Relaxed point defects in MgHgSi2P4 (I-4)

Each is one defect in a periodic cell, named by the atoms that it adds and removes. Nearby atoms may have rearranged, and its site needn't be the most stable one. Unless it was free, the lattice is the bulk crystal's, which may come from another functional.

One interstitial Ag atom (AgHg6Mg6P24Si12, charge +3), relaxed in r2SCAN:
49
Lattice="2.8372 -8.5116 -5.2141 2.8372 8.5116 -5.2141 8.5116 -2.8372 5.2141" pbc="T T T"
Hg 5.693 -2.801 -7.824
Si 8.504 -0.002 -7.772
Hg 5.7 2.82 -7.731
P 7.047 -4.518 -6.517
P 4.213 -1.222 -6.461
P 9.96 -1.181 -6.503
P 7.114 1.152 -6.451
P 4.271 4.552 -6.533
P 3.747 -6.457 -6.235
Mg 8.446 -2.812 -5.265
Si 5.606 -5.558 -5.157
Si 5.662 -0.016 -5.205
Mg 8.486 2.797 -5.153
Si 11.41 -0.151 -5.128
Mg 2.868 -2.775 -5.01
P 6.748 -7.146 -4.002
P 10.216 -4.233 -4.011
P 10.294 1.438 -4.022
P 4.468 1.458 -3.961
P 6.83 -1.432 -3.922
P 6.797 4.231 -3.947
P 4.524 7.129 -3.923
P 4.502 -4.193 -3.798
P 12.562 -1.521 -3.821
Hg 8.083 -5.381 -2.855
Hg 3.002 -0.222 -2.825
Hg 8.545 0.043 -2.748
Hg 8.449 5.67 -2.653
Ag 10.731 -6.162 -2.562
Si 11.343 -2.871 -2.56
Si 5.636 2.848 -2.621
Si 5.67 -2.767 -2.541
P 9.914 -1.66 -1.36
P 7.09 1.671 -1.387
P 9.96 4.047 -1.402
P 6.979 -3.963 -1.197
P 4.291 -1.624 -1.208
P 10.547 -7.878 -0.88
Mg 11.439 -0.054 -0.195
Si 8.539 2.864 -0.19
Si 8.506 -2.795 -0.064
Mg 5.683 0.104 -0.058
Si 2.829 -2.819 0.008
Mg 11.305 5.569 0.032
P 9.811 1.428 1.058
P 7.261 -1.42 1.173
P 9.625 -4.202 1.282
Si 8.639 -0.097 2.219
Si 8.54 -5.672 2.58

One interstitial Ag atom (AgHg6Mg6P24Si12, charge -1), loosely relaxed in r2SCAN:
49
Lattice="2.8372 -8.5116 -5.2141 2.8372 8.5116 -5.2141 8.5116 -2.8372 5.2141" pbc="T T T"
Hg 5.708 -2.798 -7.872
P 7.118 -4.475 -6.521
P 4.259 -1.164 -6.512
P 9.935 -1.179 -6.501
P 7.164 1.22 -6.459
P 4.289 4.524 -6.508
Si 5.699 -5.685 -5.286
Si 5.685 0.031 -5.253
Mg 2.882 2.852 -5.26
Mg 2.883 -8.456 -5.231
Mg 8.529 -2.837 -5.206
Mg 8.469 2.895 -5.025
P 6.822 -7.278 -4.224
P 4.527 -4.258 -3.988
P 10.278 -4.176 -4.006
P 6.834 -1.418 -3.965
P 12.553 -1.412 -3.963
P 10.212 1.414 -3.858
P 4.531 1.456 -3.948
P 6.809 4.329 -3.899
P 4.514 7.17 -3.928
Ag 9.189 -6.396 -3.76
Si 5.629 -2.797 -2.662
Hg 2.791 0.001 -2.682
Si 5.751 -8.455 -2.6
Hg 2.87 -5.686 -2.626
Si 11.412 -2.824 -2.634
Hg 8.53 -0.044 -2.602
Si 5.673 2.874 -2.611
Hg 7.427 -6.249 -1.69
P 9.977 -7.332 -1.409
P 4.22 -1.634 -1.387
P 1.432 1.674 -1.368
P 10.049 4.066 -1.355
P 10.007 -1.68 -1.304
P 7.134 1.74 -1.319
P 6.938 -3.815 -1.21
Mg 5.775 -0.119 -0.208
Si 8.534 -8.464 -0.054
Mg 11.373 -5.708 -0.09
Si 8.624 2.927 -0.061
Si 2.832 -2.762 -0.01
Si 8.544 -2.822 -0.044
P 9.695 -4.312 1.18
P 7.418 -1.374 1.235
P 9.739 1.43 1.221
Si 8.576 -5.675 2.59
Hg 5.732 -2.776 2.58
Si 8.578 0.025 2.569

One interstitial Ag atom (AgHg6Mg6P24Si12, charge -3), loosely relaxed in r2SCAN:
49
Lattice="2.8372 -8.5116 -5.2141 2.8372 8.5116 -5.2141 8.5116 -2.8372 5.2141" pbc="T T T"
Hg 5.735 -2.68 -7.825
Hg 5.726 2.726 -7.615
P 4.185 4.444 -6.588
P 7.131 -4.383 -6.478
Hg 11.042 -2.579 -6.38
P 4.243 -1.147 -6.412
P 7.187 1.081 -6.366
P 9.006 -0.307 -6.147
Si 5.644 -5.568 -5.263
Si 5.551 5.606 -5.288
Mg 8.492 -2.667 -5.2
Si 11.209 -0.122 -5.248
Mg 8.474 2.84 -5.165
Si 5.649 0.117 -5.122
P 6.891 -7.018 -4.14
P 4.507 7.171 -4.079
P 10.23 1.469 -3.97
P 6.768 4.244 -4.005
P 4.441 -4.252 -3.919
P 10.21 -4.192 -3.933
P 6.776 -1.4 -3.852
P 12.607 -1.396 -3.903
P 4.447 1.492 -3.824
Si 6.368 -8.977 -3.138
Hg 8.497 -5.687 -2.644
Si 5.628 -2.849 -2.611
Si 11.452 -2.821 -2.615
Hg 2.792 -0.009 -2.594
Hg 8.592 0.026 -2.632
Si 5.684 2.924 -2.578
P 9.992 4.023 -1.387
P 9.859 -7.436 -1.334
P 7.062 -4.014 -1.299
P 4.235 -1.723 -1.285
P 10.022 -1.681 -1.314
P 1.383 1.744 -1.329
P 7.138 1.741 -1.331
Mg 11.299 -5.751 -0.068
Si 8.578 -2.857 -0.059
Mg 5.715 0.092 -0.13
Mg 11.331 0.023 0.024
Si 8.585 2.907 -0.036
P 7.489 -1.354 1.121
P 9.703 -4.309 1.247
P 9.709 1.486 1.306
Ag 5.216 -2.113 1.38
Si 8.502 0.032 2.547
Si 8.528 -5.694 2.6
Mg 8.496 -2.791 5.134

One interstitial Ag atom (AgHg6Mg6P24Si12, charge -2, atomic moments summing to 0.5 μB), relaxed in r2SCAN:
49
Lattice="2.8372 -8.5116 -5.2141 2.8372 8.5116 -5.2141 8.5116 -2.8372 5.2141" pbc="T T T"
Hg 5.74 -2.686 -7.827
Hg 5.799 2.752 -7.731
P 4.196 4.42 -6.59
P 7.133 -4.391 -6.497
Hg 11.154 -2.507 -6.389
P 4.238 -1.159 -6.426
P 7.168 1.055 -6.333
P 8.951 -0.319 -6.208
Si 5.656 -5.574 -5.284
Si 11.183 -0.07 -5.265
Si 5.545 5.604 -5.298
Mg 8.493 -2.679 -5.23
Mg 8.463 2.856 -5.164
Si 5.635 0.061 -5.093
P 6.899 -7.015 -4.161
P 4.513 7.163 -4.082
P 10.196 1.484 -3.951
P 6.757 4.243 -3.997
P 4.468 -4.23 -3.945
P 10.211 -4.176 -3.949
P 12.566 -1.353 -3.88
P 6.793 -1.419 -3.839
P 4.448 1.475 -3.831
Si 6.387 -8.983 -3.19
Hg 8.486 -5.672 -2.677
Si 5.64 -2.853 -2.595
Si 11.44 -2.81 -2.604
Hg 2.78 -0.006 -2.591
Hg 8.581 0.02 -2.623
Si 11.356 2.826 -2.608
Si 5.681 2.909 -2.583
P 9.847 -7.409 -1.342
P 7.071 -4.03 -1.294
P 4.234 -1.719 -1.288
P 10.011 -1.678 -1.304
P 1.375 1.737 -1.316
P 7.14 1.742 -1.329
P 10.027 4.007 -1.283
Mg 11.289 -5.742 -0.067
Si 8.573 -2.858 -0.052
Mg 5.73 0.077 -0.135
Mg 11.349 -11.267 -0.005
Mg 11.322 0.021 0.035
Si 8.574 2.884 -0.01
P 7.482 -1.363 1.135
P 9.696 -4.307 1.258
P 9.698 1.477 1.329
Ag 5.217 -2.154 1.376
Si 8.49 0.026 2.559

One interstitial Ag atom (AgHg6Mg6P24Si12, atomic moments summing to 0.4 μB), relaxed in r2SCAN:
49
Lattice="2.8372 -8.5116 -5.2141 2.8372 8.5116 -5.2141 8.5116 -2.8372 5.2141" pbc="T T T"
Hg 5.72 -2.859 -7.821
Si 8.535 -0.043 -7.817
P 7.141 -4.517 -6.472
P 4.295 -1.179 -6.503
P 9.941 -1.191 -6.49
P 7.169 1.173 -6.483
P 4.269 4.478 -6.505
Si 5.691 -5.701 -5.244
Mg 8.557 -2.861 -5.19
Si 5.717 0.001 -5.227
Mg 2.886 2.802 -5.231
Mg 8.452 2.817 -5.049
P 6.815 -7.244 -4.061
P 4.521 -4.262 -3.967
P 10.31 -4.201 -3.996
Ag 9.289 -6.483 -3.893
P 6.864 -1.449 -3.94
P 12.578 -1.439 -3.942
P 4.555 1.427 -3.932
P 10.233 1.408 -3.92
P 6.822 4.278 -3.886
P 4.502 7.1 -3.934
Si 5.616 -2.799 -2.65
Hg 2.794 0.018 -2.676
Hg 2.88 -5.688 -2.612
Si 11.431 -2.849 -2.616
Hg 8.557 -0.042 -2.618
Si 5.686 2.842 -2.584
Hg 7.656 -5.954 -1.831
P 9.958 -7.339 -1.376
P 4.188 -1.657 -1.373
P 10.061 4.048 -1.372
P 10.004 -1.698 -1.309
P 1.431 1.665 -1.333
P 7.155 1.703 -1.29
P 6.844 -3.781 -1.074
Mg 5.726 -0.159 -0.166
Mg 11.391 -5.707 -0.088
Si 8.667 2.907 -0.059
Si 8.566 -8.525 -0.023
Si 2.831 -2.83 -0.009
Si 8.568 -2.825 -0.007
Mg 0.054 0.02 -0.016
P 9.725 -4.32 1.194
P 9.762 1.405 1.242
P 7.42 -1.385 1.257
Si 8.591 -5.691 2.576
Hg 5.722 -2.795 2.58
Si 8.575 0.024 2.582

One interstitial Ag atom (AgHg6Mg6P24Si12, charge +2, atomic moments summing to 0.5 μB), loosely relaxed in r2SCAN:
49
Lattice="2.8372 -8.5116 -5.2141 2.8372 8.5116 -5.2141 8.5116 -2.8372 5.2141" pbc="T T T"
Hg 5.737 -2.79 -7.799
P 7.082 -4.502 -6.504
P 4.182 -1.158 -6.521
P 9.894 -1.115 -6.497
P 7.08 1.188 -6.491
P 4.231 4.495 -6.429
Mg 8.491 -2.83 -5.285
Si 5.617 0.023 -5.256
Mg 2.824 -8.467 -5.19
Si 5.668 -5.645 -5.179
Mg 2.842 -2.834 -5.17
Si 5.661 5.697 -5.18
Mg 2.893 2.893 -5.069
P 6.749 -1.51 -4.009
P 10.225 1.529 -3.974
P 6.83 -7.064 -3.89
P 4.51 -4.21 -3.892
P 10.107 -4.164 -3.917
P 12.513 -1.383 -3.922
P 4.483 1.392 -3.882
P 6.811 4.231 -3.924
P 4.495 7.159 -3.934
Hg 8.403 0.104 -3.264
Si 11.346 -2.807 -2.662
Si 5.654 -8.467 -2.601
Hg 8.506 -5.653 -2.592
Hg 2.823 -5.628 -2.607
Si 5.629 2.841 -2.615
Si 5.663 -2.835 -2.532
Hg 2.82 -0.007 -2.527
Si 11.335 2.834 -2.49
Hg 8.388 5.628 -2.531
P 9.951 -7.299 -1.263
P 7.094 -4.001 -1.254
P 4.274 -1.656 -1.227
P 1.408 1.69 -1.241
P 7 1.771 -1.208
P 9.927 4.051 -1.237
P 10.122 -1.843 -1.044
Ag 8.515 -0.056 -0.528
Si 8.526 -8.481 -0.016
Mg 5.641 -5.628 -0.033
Si 8.453 2.947 0.046
Si 8.527 -2.955 0.113
Mg 5.608 0.008 0.088
P 9.618 1.479 1.347
P 9.697 -4.342 1.397
P 7.353 -1.444 1.366
Si 8.509 0.014 2.692

One interstitial B atom (BHg6Mg6P24Si12, charge +3), loosely relaxed in r2SCAN:
49
Lattice="2.8372 -8.5116 -5.2141 2.8372 8.5116 -5.2141 8.5116 -2.8372 5.2141" pbc="T T T"
Hg 5.983 -2.672 -7.601
P 7.147 -4.572 -6.478
P 4.243 -1.221 -6.519
P 9.902 -1.105 -6.497
P 7.075 1.18 -6.511
P 4.188 4.502 -6.475
Mg 2.881 -8.446 -5.163
Si 5.634 -5.641 -5.187
Mg 2.832 -2.804 -5.17
Mg 8.505 -2.791 -5.215
Si 5.679 -0.019 -5.234
Si 11.345 0.026 -5.18
Mg 2.887 2.839 -5.155
Si 5.663 5.62 -5.212
P 4.569 7.14 -3.98
P 6.806 -7.021 -3.878
P 4.487 -4.208 -3.922
P 10.16 -4.148 -3.905
P 6.843 -1.419 -3.906
P 12.536 -1.401 -3.934
P 4.458 1.337 -3.916
P 10.151 1.455 -3.916
P 6.815 4.121 -3.948
Hg 8.631 -0.125 -2.664
Si 5.66 -8.462 -2.598
Hg 8.549 -5.657 -2.614
Hg 2.816 -5.633 -2.606
Si 5.696 -2.85 -2.609
Si 11.412 -2.809 -2.617
Hg 2.803 -0.081 -2.591
Si 5.604 2.721 -2.634
Si 11.331 2.847 -2.596
Hg 8.235 5.595 -2.485
P 7.088 -4.016 -1.298
P 4.263 -1.739 -1.285
P 1.438 1.664 -1.283
P 10.014 4.179 -1.342
P 9.929 -7.29 -1.229
P 10.041 -1.689 -1.236
P 7.23 1.699 -1.168
Si 8.552 -2.885 -0.068
Mg 5.687 -5.699 -0.05
Si 8.574 3.128 -0.017
Mg 5.396 -0.056 0.097
B 7.931 0.374 0.072
P 9.341 1.25 1.02
P 7.448 -1.227 1.106
P 9.644 -4.27 1.293
Si 8.487 0.003 2.77

One interstitial B atom (BHg6Mg6P24Si12, charge +1), loosely relaxed in r2SCAN:
49
Lattice="2.8372 -8.5116 -5.2141 2.8372 8.5116 -5.2141 8.5116 -2.8372 5.2141" pbc="T T T"
Hg 5.753 -2.926 -7.833
Si 8.493 -0.072 -7.828
P 4.304 -1.192 -6.569
P 4.272 4.497 -6.584
P 9.917 -1.236 -6.495
P 7.11 1.131 -6.54
P 7.16 -4.553 -6.448
Mg 2.948 2.705 -5.401
Si 5.707 -0.038 -5.25
Si 5.681 -5.687 -5.196
Mg 8.607 -2.989 -5.095
Mg 8.38 2.762 -5.145
P 10.242 1.454 -4.058
P 4.456 -4.223 -3.98
P 6.853 -1.503 -3.988
P 12.511 -1.467 -4.045
P 4.539 1.387 -3.972
P 4.492 7.071 -3.954
P 6.823 -7.115 -3.866
P 6.798 4.24 -3.92
P 10.34 -4.583 -3.833
Hg 8.53 -0.006 -2.755
Hg 2.849 -5.72 -2.662
Hg 2.782 -0.003 -2.7
Si 11.395 -2.887 -2.646
Si 5.527 -2.724 -2.643
Si 5.677 2.801 -2.609
B 9.753 -5.856 -2.513
Hg 7.719 -5.406 -2.14
P 10.163 -7.382 -1.556
P 9.917 -1.735 -1.427
P 10.006 3.982 -1.369
P 4.186 -1.546 -1.304
P 1.465 1.612 -1.272
P 7.131 1.6 -1.345
P 6.599 -3.676 -0.951
Si 8.538 -8.495 -0.127
Mg 11.371 -5.624 -0.089
Si 8.479 -2.808 -0.052
Si 8.683 2.688 -0.114
Si 2.827 -2.834 -0.046
Mg 0.025 -0.046 -0.041
Mg 5.702 0.03 0.038
P 9.672 -4.279 1.159
P 9.899 1.288 1.163
P 7.418 -1.38 1.278
Si 8.568 -5.674 2.521
Si 8.761 -0.092 2.496
Hg 5.698 -2.852 2.555

One interstitial B atom (BHg6Mg6P24Si12, charge -1), loosely relaxed in r2SCAN:
49
Lattice="2.8372 -8.5116 -5.2141 2.8372 8.5116 -5.2141 8.5116 -2.8372 5.2141" pbc="T T T"
Hg 5.37 -2.993 -7.985
Si 8.473 -0.028 -7.83
P 4.437 4.694 -6.761
P 7.027 -4.501 -6.577
P 4.152 -1.263 -6.525
P 9.849 -1.167 -6.464
P 7.095 1.108 -6.466
Mg 3.408 2.599 -6.012
Mg 8.395 -2.839 -5.296
Si 5.649 -5.661 -5.24
Si 5.655 -0.103 -5.213
Mg 8.447 2.845 -5.182
Mg 14.092 -2.784 -5.126
Si 11.205 0.038 -5.104
P 4.482 1.378 -4.051
P 4.519 -4.189 -3.964
P 6.783 4.283 -3.956
P 6.777 -7.08 -3.895
P 9.966 -4.176 -3.921
P 6.836 -1.476 -3.908
P 4.423 7.089 -3.913
P 12.36 -1.421 -3.802
P 10.062 1.471 -3.821
Hg 3.005 -5.776 -2.747
Si 5.585 2.844 -2.693
Si 11.187 -2.896 -2.559
Hg 2.712 0.147 -2.585
Si 11.268 2.909 -2.553
Hg 8.488 5.677 -2.567
Hg 8.449 -5.689 -2.475
Si 5.634 -2.801 -2.548
Hg 8.391 0.038 -2.49
P 4.268 -1.54 -1.282
P 6.948 1.741 -1.281
P 7 -3.965 -1.207
P 9.86 -1.667 -1.24
P 1.261 1.744 -1.207
P 9.872 4.023 -1.18
P 9.828 -7.362 -1.138
Si 2.829 -2.74 -0.033
Mg 11.209 -5.665 0.105
Si 8.41 -2.756 0.08
Mg 5.646 0.073 0.052
Si 8.352 2.889 0.088
P 10.531 0.547 1.009
P 9.567 -4.191 1.332
P 7.276 -1.316 1.353
B 9.082 1.586 1.37
Si 8.462 0.17 2.613

One interstitial B atom (BHg6Mg6P24Si12, charge -3), loosely relaxed in r2SCAN:
49
Lattice="2.8372 -8.5116 -5.2141 2.8372 8.5116 -5.2141 8.5116 -2.8372 5.2141" pbc="T T T"
Si 8.425 -0.02 -7.806
Hg 5.669 2.865 -7.779
Hg 5.765 -2.679 -7.46
P 9.819 -1.206 -6.51
P 4.128 -1.1 -6.473
P 7.04 1.138 -6.462
P 4.178 4.491 -6.511
P 7.082 -4.446 -6.314
Mg 8.466 2.829 -5.252
Si 5.616 -5.727 -5.163
Si 5.589 5.674 -5.22
Mg 13.98 -2.934 -5.128
Si 5.595 0.004 -5.139
Mg 8.5 -2.772 -4.934
P 10.782 -3.778 -4.676
P 10.165 1.446 -4.005
P 4.327 1.486 -4.025
P 6.719 4.209 -3.966
P 6.731 -7.153 -3.861
P 4.472 -4.23 -3.924
P 12.5 -1.333 -3.894
P 4.414 7.078 -3.912
P 6.812 -1.281 -3.738
Hg 8.787 -5.649 -3.014
Si 11.29 -2.86 -2.74
Si 5.376 2.928 -2.656
Si 5.681 -2.845 -2.6
Hg 2.81 0 -2.606
Hg 8.469 5.599 -2.613
Hg 8.738 0.508 -2.026
P 7.117 -4.143 -1.413
P 9.846 -1.789 -1.401
P 9.945 -7.416 -1.335
P 4.234 -1.706 -1.271
P 9.977 3.876 -1.301
P 1.343 1.515 -1.153
P 6.583 1.916 -1.184
Mg 11.172 -0.058 -0.164
Si 8.467 -8.523 -0.05
Mg 11.332 -5.738 -0.087
Si 8.484 -2.917 -0.071
Si 9.038 2.129 -0.061
Mg 5.58 -0.014 0.03
B 7.25 2.91 0.356
P 9.712 -4.304 1.214
P 7.356 -1.442 1.235
P 10.063 1.213 1.681
Si 8.538 -5.684 2.519
Si 8.579 -0.112 2.673

One interstitial B atom (BHg6Mg6P24Si12, charge -2, atomic moments summing to 0.4 μB), loosely relaxed in r2SCAN:
49
Lattice="2.8372 -8.5116 -5.2141 2.8372 8.5116 -5.2141 8.5116 -2.8372 5.2141" pbc="T T T"
Hg 5.307 -3.006 -8.082
Si 8.469 0.015 -7.81
P 6.986 -4.476 -6.6
P 4.316 4.677 -6.598
P 4.157 -1.165 -6.498
P 7.082 1.164 -6.459
P 9.834 -1.129 -6.432
Mg 3.473 2.455 -5.971
Mg 8.412 -2.868 -5.294
Si 5.641 -5.654 -5.236
Si 5.65 -0.068 -5.201
Mg 8.448 2.868 -5.161
Mg 14.082 -2.777 -5.083
Si 11.233 0.078 -5.106
P 4.504 -4.164 -3.974
P 10.037 -4.199 -3.953
P 4.522 1.369 -3.967
P 6.787 -7.06 -3.891
P 6.845 -1.476 -3.929
P 6.78 4.298 -3.928
P 4.436 7.113 -3.874
P 12.36 -1.386 -3.78
P 10.068 1.49 -3.811
Hg 2.953 -5.64 -2.675
Si 11.179 -2.88 -2.556
Si 5.645 -2.8 -2.56
Hg 2.697 0.14 -2.558
Si 5.601 2.866 -2.636
Si 11.27 2.936 -2.551
Hg 8.468 5.73 -2.561
Hg 8.519 -5.694 -2.487
Hg 8.365 0.05 -2.507
P 9.828 -1.656 -1.27
P 4.261 -1.564 -1.28
P 6.973 1.76 -1.261
P 9.875 -7.391 -1.172
P 7.009 -3.99 -1.238
P 1.258 1.735 -1.191
P 9.871 4.062 -1.197
Mg 11.231 -5.643 0.016
Si 2.826 -2.725 0.007
Mg 5.643 0.081 0.04
Si 8.406 -2.765 0.061
Si 8.435 2.849 0.109
P 10.214 0.104 0.798
P 9.591 -4.202 1.313
P 7.258 -1.332 1.329
B 9.238 1.595 1.367
Si 8.542 0.124 2.504

One interstitial B atom (BHg6Mg6P24Si12, atomic moments summing to 0.4 μB), loosely relaxed in r2SCAN:
49
Lattice="2.8372 -8.5116 -5.2141 2.8372 8.5116 -5.2141 8.5116 -2.8372 5.2141" pbc="T T T"
Hg 5.722 -2.943 -7.838
Si 8.48 -0.091 -7.838
P 4.333 -1.174 -6.568
P 4.272 4.493 -6.591
P 7.147 -4.564 -6.454
P 9.893 -1.252 -6.489
P 7.118 1.139 -6.549
Mg 2.931 2.725 -5.384
Si 5.724 -0.031 -5.253
Si 5.656 -5.697 -5.204
Mg 8.404 2.761 -5.155
Mg 8.617 -3.027 -5.083
P 12.527 -1.451 -4.053
P 10.252 1.437 -4.07
P 4.459 -4.191 -4.001
P 6.871 -1.502 -3.987
P 4.538 1.389 -3.98
P 4.475 7.05 -3.959
P 6.786 -7.131 -3.878
P 6.801 4.231 -3.932
P 10.32 -4.578 -3.778
Hg 2.863 -5.703 -2.698
Si 11.422 -2.888 -2.667
Hg 2.79 -0.01 -2.691
Hg 8.552 -0.01 -2.743
Si 5.545 -2.733 -2.647
Si 5.674 2.799 -2.615
B 9.817 -5.802 -2.417
Hg 7.736 -5.447 -2.15
P 10.201 -7.369 -1.453
P 9.945 -1.737 -1.418
P 9.991 3.967 -1.37
P 4.2 -1.553 -1.305
P 1.455 1.604 -1.295
P 7.123 1.603 -1.349
P 6.619 -3.683 -0.965
Si 8.564 -8.502 -0.166
Mg 11.353 -5.584 -0.139
Si 2.828 -2.839 -0.054
Si 8.487 -2.806 -0.06
Si 8.635 2.717 -0.087
Mg 5.692 0.049 0.045
P 9.667 -4.277 1.163
P 9.853 1.286 1.169
P 7.404 -1.38 1.265
Si 8.562 -5.679 2.513
Si 8.707 -0.082 2.52
Hg 5.694 -2.844 2.56
Mg 8.53 -2.889 5.159

One interstitial B atom (BHg6Mg6P24Si12, charge +2, atomic moments summing to 0.4 μB), loosely relaxed in r2SCAN:
49
Lattice="2.8372 -8.5116 -5.2141 2.8372 8.5116 -5.2141 8.5116 -2.8372 5.2141" pbc="T T T"
Mg 5.69 0.025 -10.376
Hg 5.577 -2.517 -7.986
Hg 5.66 2.877 -7.78
P 9.972 -1.163 -6.466
P 7.164 1.208 -6.515
P 4.224 -1.091 -6.407
P 4.22 4.492 -6.442
P 7.313 -4.769 -6.193
Si 5.441 -5.689 -5.289
Mg 8.537 -2.764 -5.186
Si 11.348 0.038 -5.163
Si 5.722 0.067 -5.209
Si 5.695 5.643 -5.215
Mg 2.848 2.856 -5.128
P 6.772 -7.182 -4.235
P 4.435 -4.236 -3.97
P 10.277 -4.101 -3.901
P 6.816 -1.422 -3.923
P 12.557 -1.377 -3.901
P 4.538 1.439 -3.895
P 10.15 1.471 -3.873
P 6.896 4.249 -3.916
P 4.624 7.159 -3.919
Hg 8.592 -5.597 -2.699
Si 5.655 -2.879 -2.651
Hg 8.61 -0.177 -2.714
Hg 2.798 -0.005 -2.687
Si 5.727 2.841 -2.647
Si 11.362 2.844 -2.552
Si 5.787 -8.485 -2.545
Si 11.402 -2.736 -2.545
P 7.081 -4.041 -1.352
P 4.203 -1.74 -1.387
P 1.293 1.631 -1.379
P 9.875 -7.309 -1.315
P 9.976 -1.65 -1.189
P 9.99 4.042 -1.247
P 6.963 1.796 -1.011
Mg 5.672 -0.23 -0.173
Mg 5.706 -5.657 -0.01
Mg 11.305 -5.661 -0.036
Si 8.492 -2.866 -0.015
B 5.376 2.323 0.037
Si 8.62 2.934 0.111
P 7.313 -1.407 1.236
P 9.647 -4.302 1.267
P 9.719 1.422 1.379
Hg 5.712 -2.835 2.63
Si 8.423 0.019 2.59

One interstitial N atom (Hg6Mg6NP24Si12, charge -3), loosely relaxed in r2SCAN:
49
Lattice="2.8372 -8.5116 -5.2141 2.8372 8.5116 -5.2141 8.5116 -2.8372 5.2141" pbc="T T T"
Hg 5.842 -2.82 -7.794
P 4.28 -1.164 -6.498
P 9.954 -1.152 -6.49
P 7.142 1.197 -6.455
P 4.309 4.59 -6.517
P 7.182 -4.53 -6.442
Mg 2.887 2.887 -5.298
Si 5.647 -5.704 -5.228
Mg 2.906 -2.821 -5.171
Mg 8.576 -2.841 -5.198
Si 5.68 0.024 -5.207
Mg 8.507 2.862 -5.115
P 6.852 -1.451 -3.962
P 4.467 1.456 -3.989
P 6.804 4.335 -3.969
P 6.84 -7.072 -3.908
P 4.565 -4.203 -3.906
P 12.531 -1.43 -3.897
P 10.224 1.463 -3.885
P 4.526 7.202 -3.935
P 10.157 -4.215 -3.841
Si 5.645 2.889 -2.721
Si 5.713 -8.468 -2.588
Hg 2.87 -5.642 -2.635
Si 5.68 -2.775 -2.554
Si 11.357 -2.835 -2.587
Hg 8.536 -0.031 -2.636
Hg 2.726 0.155 -2.487
Hg 8.587 5.514 -2.489
Hg 8.483 -5.696 -2.434
P 7.066 1.731 -1.563
P 9.957 -1.668 -1.258
P 4.327 -1.501 -1.268
P 1.281 1.836 -1.305
P 7.032 -3.974 -1.222
P 9.986 -7.309 -1.141
P 9.936 3.895 -1.135
Si 8.537 -8.478 0.043
Si 8.535 -2.872 0.042
Si 2.882 -2.702 -0.036
Mg 5.883 0.163 0.068
Si 8.178 2.429 0.321
N 7.235 1.226 1.124
P 9.745 -4.281 1.291
P 7.321 -1.578 1.298
P 9.932 1.45 1.325
Si 8.214 0.315 2.235
Si 8.515 -5.582 2.672
Mg 8.514 -2.798 5.113

One interstitial N atom (Hg6Mg6NP24Si12, charge -1), loosely relaxed in r2SCAN:
49
Lattice="2.8372 -8.5116 -5.2141 2.8372 8.5116 -5.2141 8.5116 -2.8372 5.2141" pbc="T T T"
Mg 5.738 -0.072 -10.274
Hg 5.741 -2.868 -7.814
Si 8.515 -0.06 -7.822
Hg 5.597 2.865 -7.84
P 7.074 1.125 -6.586
P 4.141 4.573 -6.628
P 4.25 -1.192 -6.492
P 7.115 -4.579 -6.42
P 9.91 -1.142 -6.443
Si 5.645 -5.685 -5.157
Mg 8.542 -2.879 -5.227
Mg 2.834 -2.824 -5.168
Si 5.685 0.011 -5.229
Si 11.314 0.047 -5.162
Mg 2.898 2.905 -5.208
N 6.647 4.324 -5
P 10.056 1.555 -4.067
P 6.893 -1.41 -3.981
P 4.648 6.962 -3.959
P 6.817 -7.124 -3.884
P 10.187 -4.257 -3.884
P 4.514 -4.22 -3.893
P 12.474 -1.452 -3.933
P 4.569 1.495 -3.946
P 7.177 3.928 -3.47
Hg 2.779 0.135 -2.735
Hg 8.491 -5.678 -2.575
Si 5.703 -2.753 -2.642
Si 11.341 -2.832 -2.561
Hg 8.537 0.079 -2.635
Si 5.728 2.688 -2.395
Hg 8.564 5.685 -2.381
P 4.266 -1.518 -1.449
P 7.078 -3.928 -1.309
P 9.969 -1.608 -1.259
P 9.945 -7.332 -1.231
P 1.369 1.628 -1.2
P 7.092 1.511 -1.061
P 9.998 3.972 -1.133
Si 2.916 -2.851 -0.282
Mg 5.434 -5.498 -0.224
Si 8.502 -2.781 -0.004
Mg 5.62 -0.107 0.136
Si 8.534 2.791 0.095
P 9.632 -4.24 1.258
P 7.333 -1.445 1.38
P 9.7 1.354 1.372
Si 8.395 -5.626 2.543
Si 8.497 -0.026 2.688

One interstitial N atom (Hg6Mg6NP24Si12, charge +1), loosely relaxed in r2SCAN:
49
Lattice="2.8372 -8.5116 -5.2141 2.8372 8.5116 -5.2141 8.5116 -2.8372 5.2141" pbc="T T T"
Hg 5.668 2.817 -7.754
Hg 5.765 -2.86 -7.664
Si 8.519 -0.006 -7.732
P 4.289 4.589 -6.472
P 7.129 -4.611 -6.388
P 4.227 -1.243 -6.438
P 9.892 -1.204 -6.394
P 7.122 1.174 -6.402
Si 5.626 -0.007 -5.213
Si 11.408 -0.04 -5.185
Si 5.636 -5.71 -5.108
Mg 2.795 -2.859 -5.114
Mg 8.526 -2.926 -5.143
Mg 14.102 -2.921 -5.147
Mg 8.479 2.842 -5.071
P 4.278 1.389 -4.09
P 6.849 -7.125 -3.857
P 6.759 -1.469 -3.898
P 10.254 1.429 -3.933
P 6.732 4.286 -3.941
P 10.207 -4.297 -3.828
P 4.49 -4.233 -3.845
P 12.516 -1.464 -3.839
P 4.475 7.134 -3.834
Hg 8.688 -0.268 -2.898
Si 5.359 2.849 -2.84
Hg 8.477 5.69 -2.557
Hg 8.478 -5.672 -2.521
Si 11.362 -2.885 -2.529
Si 5.636 -2.832 -2.486
Hg 2.795 -0.024 -2.53
Si 11.332 2.842 -2.531
P 7.377 2.132 -2.178
P 9.971 -7.365 -1.242
P 7.028 -4.026 -1.195
P 9.93 -1.714 -1.249
P 4.369 -1.515 -1.168
P 9.837 3.885 -1.194
P 1.372 1.588 -1.145
N 7.29 1.818 -0.575
Mg 11.288 0.082 -0.134
Si 2.836 -2.685 0.024
Mg 5.917 0.321 0.041
Si 8.46 -2.836 0.056
Si 8.567 2.678 0.274
P 9.621 -4.266 1.341
P 7.324 -1.374 1.329
P 9.812 1.314 1.476
Si 8.551 -0.064 2.715
